Relaxed point defects in Y2Mg11Si (P4/nmm)

Each is one defect in a periodic cell, named by the atoms that it adds and removes. Nearby atoms may have rearranged, and its site needn't be the most stable one. Unless it was free, the lattice is the bulk crystal's, which may come from another functional.

One interstitial H atom (HMg44Si4Y8), relaxed in r2SCAN with the lattice free:
57
Lattice="-4.3304 -4.3304 0 -8.6609 0 0 21.6522 0 -34.6194" pbc="T T T"
Y 10.014 -3.251 -33.426
Y 13.813 -3.251 -33.426
Mg 16.244 -1.341 -32.542
Mg 11.914 -0.83 -32.542
Mg 11.914 -3.251 -30.497
Mg 9.748 -1.085 -30.431
Mg 14.079 -1.085 -30.431
Mg 7.583 -3.251 -30.309
Mg 9.767 -3.251 -28.058
Mg 14.061 -3.251 -28.058
Mg 11.914 -1.094 -28.077
Mg 16.244 -1.077 -28.077
Mg 7.583 -3.251 -25.728
Mg 11.914 -3.251 -25.713
Mg 9.748 -1.085 -25.721
Mg 14.079 -1.085 -25.721
Mg 7.583 -1.087 -23.411
Mg 11.914 -1.084 -23.411
Mg 5.417 -3.251 -23.336
Mg 9.75 -3.251 -23.336
Mg 3.253 -3.251 -20.999
Mg 7.583 -3.251 -21.004
Mg 5.418 -1.085 -21.002
Mg 9.748 -1.085 -21.002
Si 3.253 -1.085 -19.09
Si 7.583 -1.086 -19.09
Y 1.085 -3.251 -18.458
Y 5.421 -3.251 -18.458
Y 3.253 -1.088 -16.168
Y 7.583 -1.083 -16.168
Si 1.088 -3.251 -15.536
Si 5.417 -3.251 -15.536
Mg -1.078 -3.251 -13.627
Mg 3.253 -3.251 -13.622
Mg 1.088 -1.085 -13.624
Mg 5.418 -1.085 -13.624
Mg -1.078 -1.087 -11.29
Mg 3.253 -1.084 -11.29
Mg -3.244 -3.251 -11.215
Mg 1.089 -3.251 -11.215
Mg -5.408 -3.251 -8.898
Mg -1.078 -3.251 -8.913
Mg -3.243 -1.085 -8.905
Mg 1.088 -1.085 -8.905
Mg -5.408 -1.067 -6.568
Mg -1.078 -1.103 -6.568
Mg -7.582 -3.251 -6.549
Mg -3.234 -3.251 -6.549
Mg -5.408 -3.251 -4.317
Mg -3.243 -1.085 -4.195
Mg 1.088 -1.085 -4.195
Mg -1.078 -3.251 -4.129
Mg -7.318 -3.251 -2.084
Mg -3.498 -3.251 -2.084
Y -1.078 -1.351 -1.2
Y -5.408 -0.819 -1.2
H -9.739 -3.251 -0.003
